Relaxed surfaces of MnSe (Fm-3m)

Miller indices refer to the conventional cell with roughly a = 5.5 Å. A slab's termination, or an adsorbate's site, needn't be the most stable one. Unless it was free, the lattice is the bulk crystal's, which may come from another functional.

A (100) slab (12 Mn and 12 Se atoms), relaxed in r2SCAN+U:
24
Lattice="3.8736 0 0 0 7.7333 0 0 0 27.9629" pbc="T T F"
Se 0 3.851 7.052
Se 0 7.717 7.052
Mn 1.937 1.888 7.317
Mn 1.937 5.755 7.317
Mn 0 0.047 9.768
Mn 0 3.913 9.768
Se 1.937 1.962 9.926
Se 1.937 5.829 9.926
Se 0 3.86 12.584
Se 0 7.727 12.584
Mn 1.937 1.914 12.673
Mn 1.937 5.78 12.673
Mn 0 0.041 15.29
Mn 0 3.907 15.29
Se 1.937 1.961 15.378
Se 1.937 5.827 15.378
Se 0 3.859 18.037
Se 0 7.725 18.037
Mn 1.937 1.908 18.195
Mn 1.937 5.774 18.195
Mn 0 0.066 20.646
Mn 0 3.933 20.646
Se 1.937 1.97 20.911
Se 1.937 5.837 20.911
